Relaxed structures from a DFT study of Al on Si's site at the C core of the basal 90° Shockley partial in SiC (P63mc)

They can include metastable forms and reference structures, such as a clean host or a free molecule. Learned potentials proposed many of the starting structures, and made any amorphous part.

The defect in the dipole's cell (AlC448Si447, charge +1), relaxed in r2SCAN:
896
Lattice="19.5527 -20.1928 -1.5565 17.7566 20.1928 1.5522 0 0 12.3107" pbc="T T T"
C 8.895 -5.51 -0.07
C 17.575 -17.965 -0.015
Si 19.37 -17.342 -0.011
C 19.454 -15.449 -0.011
Si 15.941 -14.793 -0.013
Si 21.244 -14.823 -0.012
C 15.97 -12.905 -0.013
C 21.283 -12.92 -0.013
Si 14.207 -12.273 -0.013
Si 19.513 -12.287 -0.013
Si 24.853 -12.309 -0.019
C 14.206 -10.402 -0.014
C 19.521 -10.395 -0.012
C 24.866 -10.396 -0.014
Si 12.431 -9.79 -0.017
Si 17.744 -9.765 -0.012
Si 23.084 -9.756 -0.013
Si 28.434 -9.763 -0.017
C 12.414 -7.918 -0.022
C 17.722 -7.873 -0.012
C 23.076 -7.844 -0.01
C 28.442 -7.832 -0.01
Si 8.886 -7.357 -0.04
Si 14.173 -7.283 -0.014
Si 19.491 -7.241 -0.011
Si 24.858 -7.201 -0.01
Si 30.235 -7.21 -0.018
C 14.133 -5.407 -0.011
C 19.438 -5.35 -0.009
C 24.83 -5.287 -0.005
C 30.26 -5.29 -0.023
Si 10.649 -4.891 -0.024
Si 5.408 -4.809 -0.03
Si 15.877 -4.749 -0.008
Si 21.202 -4.708 -0.01
Si 32.081 -4.694 -0.014
Si 26.619 -4.625 0.027
C 10.661 -3.06 -0.013
C 5.485 -2.915 -0.031
C 15.778 -2.857 0
C 21.089 -2.811 -0.012
C 32.16 -2.785 -0.019
Si 13.992 -2.255 0.002
Si 3.764 -2.24 0.002
Si 19.268 -2.199 -0.006
Si 24.648 -2.124 0.01
Si 30.374 -2.116 -0.03
C 13.785 -0.368 0.03
C 19.06 -0.313 -0.003
C 35.997 -0.305 -0.007
C 26.566 -2.686 0.085
C 3.937 -0.382 0.058
Si 11.99 0.227 0.071
Al 5.836 0.251 0.088
Si 27.183 0.545 0.352
Si 9.405 0.197 1.192
C 8.096 -3.038 1.357
Si 25.069 0.537 1.416
C 8.964 2.083 1.422
C 20.228 -17.979 1.533
C 22.118 -15.464 1.529
C 16.805 -15.432 1.526
Si 18.585 -14.807 1.526
Si 23.918 -14.842 1.525
C 13.326 -12.883 1.526
C 18.623 -12.912 1.526
C 23.952 -12.932 1.524
Si 16.858 -12.28 1.525
Si 22.178 -12.293 1.526
C 11.55 -10.411 1.524
C 16.861 -10.398 1.525
C 22.19 -10.392 1.526
C 27.54 -10.408 1.522
Si 9.774 -9.807 1.521
Si 15.086 -9.776 1.525
Si 20.409 -9.761 1.527
Si 25.761 -9.756 1.524
C 9.767 -7.944 1.508
C 15.065 -7.893 1.524
C 20.392 -7.861 1.528
C 25.762 -7.832 1.528
Si 11.532 -7.328 1.522
Si 16.826 -7.257 1.527
Si 22.168 -7.227 1.528
Si 27.549 -7.192 1.533
C 6.261 -5.452 1.508
C 11.513 -5.467 1.525
C 16.775 -5.371 1.53
C 22.12 -5.33 1.53
C 27.556 -5.269 1.544
Si 8.039 -4.886 1.45
Si 13.246 -4.789 1.527
Si 18.528 -4.726 1.531
Si 23.892 -4.679 1.532
Si 29.383 -4.662 1.53
C 2.881 -2.878 1.541
C 13.173 -2.898 1.54
C 18.416 -2.833 1.534
C 23.779 -2.782 1.533
C 29.451 -2.76 1.531
Si 6.401 -2.383 1.493
Si 11.403 -2.319 1.522
Si 16.613 -2.217 1.541
Si 21.94 -2.178 1.531
Si 33.113 -2.178 1.526
C 21.7 -0.293 1.529
C 33.347 -0.282 1.504
Si 19.895 0.329 1.539
Si 35.157 0.338 1.526
Si 29.928 0.402 1.516
C 3.352 2.194 1.548
C 19.728 2.221 1.541
C 24.916 2.383 1.55
Si 5.185 2.814 1.536
Si 10.753 2.753 1.519
Si 16.155 2.822 1.546
Si 21.468 2.868 1.539
Si 31.86 2.898 1.541
C 5.244 4.715 1.544
C 10.688 4.657 1.532
C 16.069 4.712 1.542
C 21.398 4.75 1.543
C 31.921 4.78 1.541
Si 7.057 5.312 1.509
Si 12.47 5.314 1.54
Si 17.838 5.356 1.541
Si 23.146 5.407 1.548
Si 28.427 5.461 1.545
C 7.078 7.234 1.528
C 12.444 7.225 1.54
C 17.799 7.25 1.541
C 23.12 7.283 1.544
C 28.427 7.323 1.54
Si 10.656 7.854 1.537
Si 16.013 7.869 1.541
Si 21.342 7.889 1.542
Si 26.652 7.918 1.545
C 10.659 9.773 1.541
C 16.007 9.764 1.542
C 21.33 9.766 1.54
C 26.645 9.777 1.535
Si 14.23 10.401 1.542
Si 19.558 10.397 1.541
Si 24.868 10.384 1.536
C 14.251 12.308 1.545
C 19.572 12.287 1.541
C 24.867 12.251 1.53
Si 16.04 12.928 1.544
Si 21.348 12.9 1.537
C 16.094 14.823 1.546
C 21.389 14.782 1.538
Si 17.891 15.448 1.545
Si 16.252 17.992 1.549
Si 27.658 -2.104 1.599
C 11.149 -0.429 1.596
C 1.318 -0.317 1.56
C 16.396 -0.331 1.558
Si 3.127 0.299 1.555
Si 14.572 0.285 1.584
C 14.384 2.177 1.551
C 30.083 2.289 1.554
Si 26.664 2.998 1.596
C 26.666 4.847 1.569
C 17.999 17.345 1.552
C 28.153 -0.243 1.715
C 6.859 -0.579 1.926
C 8.284 -0.557 2.528
Si 8.836 -2.387 2.91
Si 8.885 -7.342 3.042
C 8.883 -5.481 3.018
Si 10.627 -4.841 3.048
Si 24.683 -2.126 3.043
C 30.797 -0.251 3.015
C 24.412 -0.24 3.001
Si 22.55 0.362 3.049
Si 7.944 2.724 2.978
C 7.956 4.644 3.028
C 17.57 -17.964 3.065
Si 19.366 -17.339 3.068
C 19.45 -15.447 3.066
Si 15.95 -14.78 3.065
Si 21.241 -14.821 3.066
C 15.977 -12.897 3.065
C 21.281 -12.919 3.064
Si 14.21 -12.275 3.066
Si 19.511 -12.287 3.065
Si 24.855 -12.31 3.059
C 14.208 -10.404 3.065
C 19.52 -10.395 3.066
C 24.867 -10.397 3.064
Si 12.434 -9.795 3.062
Si 17.743 -9.766 3.065
Si 23.085 -9.757 3.065
Si 28.433 -9.762 3.064
C 12.42 -7.928 3.057
C 17.721 -7.874 3.066
C 23.077 -7.845 3.067
C 28.442 -7.831 3.072
Si 14.175 -7.284 3.061
Si 19.49 -7.242 3.067
Si 24.859 -7.202 3.067
Si 30.235 -7.21 3.074
C 14.136 -5.407 3.063
C 19.437 -5.352 3.07
C 24.832 -5.289 3.068
C 30.261 -5.29 3.082
Si 5.415 -4.815 3.055
Si 15.877 -4.747 3.069
Si 21.2 -4.71 3.069
Si 32.086 -4.7 3.072
Si 26.621 -4.627 3.072
C 5.506 -2.921 3.06
C 10.592 -2.948 3.057
C 15.774 -2.854 3.077
C 21.084 -2.815 3.07
C 32.176 -2.801 3.077
C 26.573 -2.69 3.073
Si 3.786 -2.241 3.067
Si 13.983 -2.249 3.085
Si 19.266 -2.2 3.073
Si 30.406 -2.121 3.068
C 13.7 -0.367 3.139
C 3.98 -0.343 3.096
C 19.053 -0.315 3.073
C 35.988 -0.302 3.078
Si 0.492 0.323 3.095
Si 17.25 0.312 3.086
Si 32.558 0.367 3.054
C 11.664 2.117 3.089
C 6.068 2.151 3.071
C 17.073 2.204 3.082
C 22.357 2.247 3.08
C 32.706 2.256 3.075
C 27.526 2.375 3.143
Si 2.488 2.832 3.089
Si 13.455 2.782 3.091
Si 18.826 2.845 3.078
Si 24.07 2.934 3.1
Si 34.486 2.873 3.075
Si 29.278 3.002 3.088
C 13.378 4.68 3.081
C 18.743 4.73 3.08
C 24.032 4.801 3.097
C 29.3 4.85 3.08
Si 9.76 5.279 3.066
Si 15.158 5.335 3.082
Si 20.5 5.376 3.081
Si 25.782 5.448 3.103
Si 31.071 5.438 3.079
C 9.759 7.209 3.075
C 15.123 7.238 3.081
C 20.464 7.263 3.08
C 25.771 7.312 3.087
Si 7.979 7.864 3.07
Si 13.334 7.859 3.081
Si 18.683 7.879 3.08
Si 23.994 7.906 3.083
Si 29.312 7.921 3.08
C 13.333 9.766 3.082
C 18.673 9.766 3.08
C 23.984 9.771 3.076
Si 11.554 10.417 3.08
Si 16.899 10.398 3.08
Si 22.212 10.392 3.078
C 11.569 12.343 3.083
C 16.919 12.297 3.082
C 22.219 12.272 3.076
Si 13.367 12.949 3.082
Si 18.7 12.917 3.081
Si 23.992 12.869 3.068
C 18.752 14.806 3.083
C 13.41 14.851 3.083
Si 20.536 15.426 3.081
Si 15.221 15.465 3.085
C 15.323 17.366 3.087
Si 18.904 17.979 3.094
Si 11.82 0.218 3.192
Si 5.763 0.281 3.177
Si 27.862 0.569 3.426
Si 8.354 0.222 4.33
C 8.062 -3.004 4.496
Si 29.981 0.542 4.486
C 8.799 2.086 4.51
C 20.227 -17.978 4.605
Si 22.037 -17.358 4.611
C 22.118 -15.463 4.603
C 16.803 -15.433 4.604
Si 18.584 -14.808 4.606
Si 23.918 -14.846 4.6
C 13.323 -12.889 4.605
C 18.622 -12.912 4.605
C 23.953 -12.935 4.598
Si 16.858 -12.28 4.605
Si 22.178 -12.294 4.602
C 11.551 -10.411 4.601
C 16.86 -10.397 4.605
C 22.191 -10.393 4.604
C 27.539 -10.409 4.599
Si 9.775 -9.808 4.596
Si 15.086 -9.774 4.603
Si 20.41 -9.761 4.604
Si 25.761 -9.755 4.603
C 9.768 -7.946 4.581
C 15.064 -7.891 4.602
C 20.394 -7.859 4.606
C 25.761 -7.83 4.607
Si 11.531 -7.325 4.588
Si 16.825 -7.256 4.605
Si 22.17 -7.224 4.606
Si 27.544 -7.183 4.611
C 6.259 -5.457 4.59
C 11.512 -5.462 4.582
C 16.774 -5.371 4.608
C 22.127 -5.325 4.607
C 27.534 -5.246 4.622
Si 8.024 -4.868 4.554
Si 13.253 -4.8 4.603
Si 18.528 -4.727 4.609
Si 23.904 -4.672 4.606
Si 29.338 -4.612 4.607
C 2.895 -2.862 4.613
C 13.189 -2.92 4.614
C 18.415 -2.834 4.612
C 23.813 -2.766 4.598
C 29.334 -2.634 4.603
Si 11.424 -2.368 4.629
Si 6.381 -2.288 4.607
Si 16.614 -2.218 4.616
Si 21.952 -2.176 4.603
Si 33.124 -2.178 4.607
C 1.357 -0.317 4.637
C 16.409 -0.332 4.623
C 21.703 -0.294 4.583
C 33.349 -0.283 4.605
Si 14.598 0.287 4.64
Si 19.894 0.329 4.603
Si 35.154 0.339 4.616
Si 25.117 0.393 4.593
C 3.367 2.191 4.634
C 14.401 2.18 4.624
C 19.724 2.22 4.616
C 24.959 2.286 4.629
C 30.136 2.387 4.619
Si 10.687 2.687 4.603
Si 5.199 2.794 4.636
Si 16.163 2.825 4.621
Si 21.463 2.868 4.616
Si 31.892 2.94 4.616
C 10.657 4.62 4.612
C 5.254 4.694 4.618
C 16.074 4.714 4.619
C 21.395 4.751 4.619
C 26.664 4.834 4.645
C 31.939 4.808 4.617
Si 7.064 5.297 4.59
Si 12.454 5.295 4.617
Si 17.841 5.357 4.619
Si 23.14 5.418 4.625
Si 28.427 5.451 4.628
C 7.08 7.224 4.605
C 12.437 7.215 4.617
C 17.801 7.252 4.619
C 23.116 7.291 4.621
C 28.427 7.316 4.621
Si 10.653 7.854 4.614
Si 16.014 7.87 4.619
Si 21.34 7.892 4.619
Si 26.652 7.917 4.623
C 10.658 9.773 4.618
C 16.008 9.765 4.619
C 21.329 9.768 4.617
C 26.644 9.775 4.613
Si 14.23 10.403 4.619
Si 19.558 10.398 4.618
Si 24.869 10.386 4.614
C 14.251 12.311 4.621
C 19.573 12.288 4.619
C 24.869 12.256 4.607
Si 16.041 12.929 4.621
Si 21.349 12.9 4.616
C 16.094 14.824 4.623
C 21.393 14.783 4.616
Si 17.891 15.45 4.623
C 17.998 17.348 4.631
Si 16.249 17.994 4.628
Si 27.385 -2.075 4.666
C 6.599 -0.388 4.705
Si 3.181 0.301 4.663
Si 26.667 2.979 4.67
C 11.031 -0.538 4.839
C 26.896 -0.235 4.779
C 9.495 -0.556 5.529
Si 8.98 -2.386 5.975
C 17.574 -17.965 6.139
Si 19.37 -17.34 6.145
C 19.453 -15.448 6.144
Si 15.94 -14.793 6.143
Si 21.243 -14.823 6.144
C 15.97 -12.904 6.143
C 21.283 -12.92 6.142
Si 14.207 -12.273 6.142
Si 19.513 -12.287 6.143
Si 24.853 -12.309 6.136
C 14.206 -10.402 6.141
C 19.521 -10.395 6.143
C 24.866 -10.397 6.141
Si 12.431 -9.79 6.139
Si 17.744 -9.765 6.143
Si 23.084 -9.756 6.143
Si 28.434 -9.763 6.139
C 12.414 -7.918 6.134
C 17.722 -7.873 6.144
C 23.076 -7.844 6.145
C 28.442 -7.832 6.145
Si 8.885 -7.354 6.117
Si 14.173 -7.283 6.142
Si 19.491 -7.241 6.145
Si 24.858 -7.201 6.146
Si 30.235 -7.21 6.137
C 8.892 -5.505 6.088
C 14.134 -5.407 6.146
C 19.438 -5.35 6.147
C 30.259 -5.29 6.133
Si 10.648 -4.889 6.135
Si 5.41 -4.81 6.129
Si 15.877 -4.749 6.148
Si 21.202 -4.708 6.145
Si 32.081 -4.694 6.142
C 10.658 -3.058 6.147
C 5.492 -2.924 6.128
C 21.089 -2.811 6.143
C 32.159 -2.785 6.137
Si 19.268 -2.199 6.149
Si 30.374 -2.116 6.125
C 24.253 -0.261 6.104
C 36.002 -0.304 6.147
C 30.638 -0.221 6.08
Si 22.494 0.356 6.132
Si 32.498 0.374 6.125
C 11.692 2.12 6.144
Si 7.953 2.728 6.099
C 7.958 4.648 6.128
Si 9.76 5.283 6.146
Si 7.978 7.862 6.147
Si 23.992 12.868 6.148
C 24.83 -5.287 6.151
Si 26.619 -4.625 6.183
C 15.779 -2.857 6.156
C 26.566 -2.686 6.24
Si 13.994 -2.255 6.159
Si 3.79 -2.236 6.162
Si 24.648 -2.124 6.165
C 13.791 -0.367 6.183
C 4.052 -0.343 6.224
C 19.06 -0.313 6.152
Si 11.997 0.228 6.229
Si 0.497 0.323 6.165
Si 17.243 0.311 6.166
C 6.097 2.147 6.189
C 17.071 2.203 6.162
C 22.349 2.247 6.152
C 32.695 2.257 6.153
C 27.515 2.356 6.221
Si 13.468 2.794 6.154
Si 18.826 2.842 6.158
Si 24.066 2.937 6.151
Si 34.482 2.871 6.156
Si 29.27 2.954 6.174
C 13.384 4.688 6.156
C 18.743 4.729 6.158
C 24.03 4.802 6.157
C 29.294 4.821 6.166
Si 15.161 5.338 6.156
Si 20.5 5.374 6.159
Si 25.782 5.446 6.177
Si 31.065 5.429 6.158
C 9.76 7.211 6.152
C 15.125 7.24 6.157
C 20.464 7.262 6.158
C 25.77 7.31 6.164
Si 13.335 7.859 6.155
Si 18.683 7.879 6.158
Si 23.994 7.905 6.16
Si 29.312 7.922 6.157
C 13.334 9.765 6.157
C 18.673 9.766 6.157
C 23.985 9.771 6.154
Si 11.556 10.412 6.158
Si 16.899 10.399 6.158
Si 22.212 10.391 6.155
C 11.574 12.331 6.161
C 16.919 12.298 6.159
C 22.219 12.271 6.154
Si 13.369 12.946 6.162
Si 18.701 12.919 6.158
C 13.416 14.847 6.165
C 18.755 14.81 6.16
Si 20.542 15.433 6.158
Si 15.224 15.464 6.163
C 15.329 17.364 6.167
Si 18.913 17.98 6.169
Si 5.93 0.251 6.292
Si 27.183 0.545 6.507
Si 9.416 0.205 7.359
C 8.073 -3.032 7.514
Si 8.03 -4.879 7.609
Si 25.069 0.537 7.572
C 8.971 2.097 7.571
C 20.227 -17.98 7.686
C 22.118 -15.465 7.684
C 16.805 -15.432 7.681
Si 18.585 -14.807 7.682
Si 23.919 -14.847 7.678
C 13.326 -12.883 7.681
C 18.623 -12.912 7.681
C 23.953 -12.935 7.676
Si 16.858 -12.28 7.681
Si 22.178 -12.294 7.68
C 11.55 -10.411 7.679
C 16.861 -10.398 7.681
C 22.191 -10.393 7.681
C 27.54 -10.408 7.677
Si 9.774 -9.807 7.676
Si 15.086 -9.776 7.68
Si 20.409 -9.762 7.682
Si 25.761 -9.756 7.68
C 9.767 -7.944 7.662
C 15.065 -7.894 7.679
C 20.392 -7.861 7.684
C 25.762 -7.832 7.684
Si 11.532 -7.326 7.678
Si 16.826 -7.257 7.683
Si 22.168 -7.227 7.684
Si 27.549 -7.192 7.688
C 6.258 -5.458 7.664
C 11.512 -5.465 7.682
C 16.775 -5.371 7.686
C 22.12 -5.33 7.685
C 27.556 -5.269 7.699
Si 13.245 -4.788 7.683
Si 18.529 -4.727 7.686
Si 23.892 -4.679 7.687
Si 29.383 -4.662 7.686
C 2.886 -2.872 7.69
C 13.173 -2.897 7.696
C 18.417 -2.833 7.689
C 23.779 -2.782 7.688
C 29.451 -2.76 7.686
Si 6.374 -2.357 7.675
Si 11.402 -2.311 7.682
Si 16.614 -2.217 7.697
Si 21.94 -2.178 7.687
Si 33.113 -2.178 7.68
C 1.338 -0.317 7.702
C 16.397 -0.331 7.714
C 21.7 -0.293 7.684
C 33.347 -0.282 7.657
Si 3.149 0.302 7.722
Si 14.574 0.285 7.739
Si 19.895 0.329 7.694
Si 35.156 0.338 7.678
Si 29.927 0.402 7.672
C 3.351 2.194 7.706
C 14.385 2.177 7.706
C 19.728 2.221 7.696
C 30.083 2.289 7.71
C 24.916 2.383 7.705
Si 5.181 2.799 7.707
Si 10.754 2.758 7.673
Si 16.155 2.822 7.701
Si 21.468 2.868 7.694
Si 31.86 2.899 7.697
C 5.247 4.7 7.693
C 10.69 4.66 7.687
C 16.07 4.712 7.697
C 21.398 4.75 7.698
C 26.666 4.847 7.725
C 31.92 4.781 7.696
Si 7.056 5.309 7.667
Si 12.47 5.316 7.695
Si 17.838 5.356 7.697
Si 23.146 5.407 7.704
Si 28.427 5.462 7.701
C 7.077 7.231 7.683
C 12.445 7.226 7.695
C 17.799 7.251 7.696
C 23.12 7.283 7.699
C 28.427 7.323 7.696
Si 10.655 7.853 7.693
Si 16.013 7.87 7.697
Si 21.342 7.889 7.697
Si 26.652 7.918 7.7
C 10.659 9.772 7.696
C 16.008 9.765 7.697
C 21.33 9.765 7.694
C 26.645 9.777 7.69
Si 14.23 10.401 7.697
Si 19.558 10.397 7.696
Si 24.868 10.385 7.691
C 14.252 12.309 7.7
C 19.573 12.287 7.696
C 24.867 12.252 7.685
Si 16.041 12.928 7.699
Si 21.348 12.9 7.693
C 16.095 14.824 7.701
C 21.39 14.782 7.693
Si 17.892 15.449 7.7
C 18.003 17.346 7.705
Si 16.254 17.993 7.704
Si 27.657 -2.104 7.754
C 11.165 -0.422 7.751
Si 26.664 2.998 7.752
C 6.751 -0.521 7.903
C 28.153 -0.242 7.871
C 8.284 -0.529 8.611
Si 8.81 -2.358 9.055
Si 7.941 2.717 9.133
C 17.571 -17.965 9.219
Si 19.367 -17.341 9.223
C 19.451 -15.448 9.221
Si 15.951 -14.781 9.221
Si 21.242 -14.822 9.221
C 15.977 -12.898 9.221
C 21.282 -12.919 9.219
Si 14.21 -12.276 9.222
Si 19.512 -12.287 9.221
Si 24.855 -12.311 9.213
C 14.208 -10.404 9.22
C 19.52 -10.395 9.221
C 24.867 -10.398 9.218
Si 12.434 -9.795 9.217
Si 17.743 -9.766 9.221
Si 23.085 -9.757 9.22
Si 28.433 -9.762 9.219
C 12.42 -7.928 9.212
C 17.721 -7.874 9.222
C 23.077 -7.845 9.222
C 28.442 -7.831 9.227
Si 8.884 -7.341 9.196
Si 14.175 -7.284 9.216
Si 19.49 -7.242 9.223
Si 24.859 -7.202 9.223
Si 30.235 -7.21 9.229
C 8.881 -5.483 9.17
C 14.136 -5.407 9.218
C 19.437 -5.352 9.225
C 24.832 -5.289 9.223
C 30.261 -5.29 9.237
Si 5.408 -4.819 9.213
Si 10.62 -4.833 9.201
Si 15.877 -4.747 9.225
Si 21.2 -4.71 9.224
Si 32.087 -4.7 9.227
Si 26.621 -4.627 9.228
C 5.493 -2.946 9.217
C 10.578 -2.938 9.209
C 15.775 -2.853 9.232
C 21.084 -2.815 9.225
C 32.177 -2.801 9.231
C 26.573 -2.69 9.229
Si 3.783 -2.25 9.231
Si 13.984 -2.248 9.24
Si 19.266 -2.2 9.229
Si 24.683 -2.126 9.198
Si 30.406 -2.121 9.224
C 19.053 -0.315 9.229
C 30.798 -0.251 9.17
C 35.987 -0.303 9.225
C 24.412 -0.24 9.157
Si 0.491 0.322 9.241
Si 17.25 0.312 9.242
Si 22.55 0.362 9.205
Si 32.558 0.367 9.208
C 6.068 2.13 9.226
C 11.664 2.12 9.244
C 17.073 2.204 9.238
C 22.357 2.247 9.235
C 32.706 2.256 9.23
Si 2.488 2.83 9.25
Si 13.454 2.783 9.246
Si 18.826 2.844 9.234
Si 34.486 2.873 9.23
Si 29.278 3.002 9.243
C 7.955 4.642 9.184
C 13.379 4.681 9.236
C 18.743 4.73 9.235
C 29.3 4.85 9.235
Si 9.759 5.278 9.222
Si 15.158 5.335 9.237
Si 20.5 5.376 9.236
Si 31.071 5.438 9.235
C 9.759 7.208 9.23
C 15.123 7.238 9.236
C 20.464 7.263 9.235
C 25.771 7.311 9.243
Si 7.979 7.863 9.225
Si 13.334 7.859 9.236
Si 18.683 7.879 9.235
Si 23.994 7.906 9.238
Si 29.312 7.921 9.235
C 13.333 9.767 9.237
C 18.673 9.765 9.234
C 23.984 9.77 9.231
Si 11.554 10.417 9.235
Si 16.899 10.399 9.236
Si 22.211 10.391 9.233
C 11.569 12.343 9.238
C 16.919 12.297 9.237
C 22.218 12.27 9.231
Si 13.367 12.949 9.237
Si 18.7 12.917 9.236
Si 23.991 12.868 9.224
C 18.753 14.807 9.238
C 13.41 14.851 9.238
Si 20.539 15.427 9.235
Si 15.221 15.465 9.239
C 15.323 17.365 9.24
Si 18.909 17.979 9.246
C 3.966 -0.353 9.262
C 13.704 -0.366 9.297
Si 5.768 0.232 9.303
Si 11.825 0.221 9.344
C 27.527 2.375 9.298
Si 24.07 2.934 9.255
C 24.032 4.801 9.253
Si 25.782 5.448 9.259
Si 27.863 0.569 9.583
Si 8.328 0.205 10.442
C 8.061 -3.015 10.645
Si 29.981 0.542 10.641
C 9.768 -7.947 10.735
Si 11.531 -7.324 10.741
C 6.258 -5.462 10.747
C 11.511 -5.46 10.733
Si 8.023 -4.872 10.705
Si 6.381 -2.291 10.744
C 21.703 -0.294 10.738
Si 25.117 0.393 10.749
C 8.794 2.079 10.663
Si 7.065 5.296 10.746
C 20.227 -17.98 10.761
Si 22.038 -17.36 10.763
C 22.118 -15.463 10.758
C 16.803 -15.434 10.76
Si 18.585 -14.809 10.761
Si 23.919 -14.845 10.753
C 13.323 -12.889 10.76
C 18.623 -12.913 10.76
C 23.953 -12.934 10.752
Si 16.858 -12.28 10.761
Si 22.178 -12.294 10.757
C 11.551 -10.411 10.756
C 16.86 -10.397 10.76
C 22.191 -10.393 10.759
C 27.54 -10.409 10.754
Si 9.775 -9.809 10.75
Si 15.086 -9.774 10.758
Si 20.41 -9.761 10.76
Si 25.761 -9.755 10.758
C 15.064 -7.891 10.757
C 20.394 -7.859 10.761
C 25.761 -7.83 10.762
Si 16.825 -7.256 10.76
Si 22.17 -7.224 10.761
Si 27.544 -7.183 10.766
C 16.774 -5.371 10.763
C 22.127 -5.325 10.763
C 27.534 -5.246 10.778
Si 13.251 -4.799 10.756
Si 18.528 -4.727 10.764
Si 23.904 -4.672 10.761
Si 29.338 -4.612 10.763
C 2.881 -2.877 10.766
C 13.187 -2.919 10.767
C 18.415 -2.833 10.768
C 23.813 -2.766 10.754
C 29.335 -2.633 10.759
Si 11.421 -2.366 10.778
Si 16.614 -2.217 10.772
Si 21.952 -2.176 10.758
Si 33.125 -2.178 10.762
Si 27.385 -2.075 10.821
C 6.614 -0.436 10.796
C 1.331 -0.319 10.782
C 16.409 -0.331 10.78
C 33.35 -0.284 10.759
Si 3.152 0.288 10.817
Si 14.597 0.287 10.797
Si 19.894 0.329 10.759
Si 35.155 0.338 10.769
C 3.366 2.185 10.79
C 14.4 2.18 10.78
C 19.723 2.22 10.772
C 24.959 2.286 10.784
C 30.136 2.387 10.775
Si 10.678 2.683 10.756
Si 5.209 2.788 10.793
Si 16.162 2.825 10.776
Si 21.463 2.868 10.771
Si 31.893 2.939 10.772
Si 26.667 2.979 10.825
C 10.656 4.619 10.767
C 5.253 4.697 10.768
C 16.074 4.714 10.774
C 21.395 4.751 10.775
C 26.664 4.834 10.8
C 31.939 4.808 10.773
Si 12.453 5.295 10.771
Si 17.841 5.357 10.774
Si 23.14 5.418 10.78
Si 28.427 5.451 10.784
C 7.081 7.225 10.76
C 12.437 7.215 10.772
C 17.801 7.251 10.774
C 23.116 7.29 10.777
C 28.427 7.316 10.776
Si 10.654 7.855 10.769
Si 16.014 7.87 10.774
Si 21.339 7.892 10.775
Si 26.652 7.916 10.778
C 10.659 9.773 10.773
C 16.008 9.765 10.774
C 21.328 9.767 10.772
C 26.644 9.774 10.768
Si 14.23 10.403 10.774
Si 19.557 10.396 10.774
Si 24.869 10.386 10.769
C 14.251 12.311 10.776
C 19.571 12.285 10.774
C 24.868 12.255 10.763
Si 16.04 12.929 10.776
Si 21.346 12.897 10.771
C 16.093 14.824 10.777
C 21.388 14.775 10.771
Si 17.89 15.449 10.777
C 17.997 17.347 10.781
Si 16.248 17.993 10.78
C 26.896 -0.235 10.934
C 11.028 -0.537 10.992
C 9.484 -0.559 11.661
Si 8.983 -2.394 12.113
C 30.639 -0.221 12.235
Si 7.942 2.732 12.249
C 24.253 -0.261 12.26
Si 0.491 0.32 12.32
Si 17.243 0.311 12.322
Si 22.494 0.356 12.287
Si 32.5 0.373 12.28
C 11.688 2.118 12.3
C 17.071 2.203 12.318
C 22.349 2.247 12.307
C 32.696 2.257 12.309
Si 13.465 2.793 12.309
Si 18.826 2.842 12.314
Si 24.066 2.937 12.306
Si 34.483 2.87 12.312
Si 29.27 2.954 12.329
C 7.969 4.656 12.284
C 13.383 4.687 12.311
C 18.743 4.729 12.314
C 24.03 4.802 12.312
C 29.294 4.821 12.321
Si 9.762 5.287 12.3
Si 15.16 5.338 12.311
Si 20.5 5.374 12.314
Si 25.782 5.446 12.332
Si 31.065 5.428 12.313
C 9.762 7.214 12.308
C 15.125 7.239 12.312
C 20.464 7.262 12.314
C 25.771 7.31 12.319
Si 7.979 7.863 12.302
Si 13.335 7.858 12.31
Si 18.683 7.879 12.313
Si 23.994 7.905 12.315
Si 29.312 7.922 12.312
C 13.334 9.764 12.312
C 18.673 9.765 12.313
C 23.984 9.77 12.309
Si 11.556 10.412 12.313
Si 16.898 10.398 12.314
Si 22.211 10.391 12.311
C 11.574 12.331 12.316
C 16.918 12.297 12.315
C 22.218 12.269 12.309
Si 13.369 12.946 12.317
Si 18.699 12.917 12.313
Si 23.991 12.866 12.303
C 13.416 14.847 12.32
C 18.75 14.806 12.315
Si 20.536 15.426 12.31
Si 15.224 15.464 12.318
C 15.329 17.363 12.321
Si 18.906 17.978 12.322
C 6.113 2.216 12.351
C 27.515 2.355 12.376
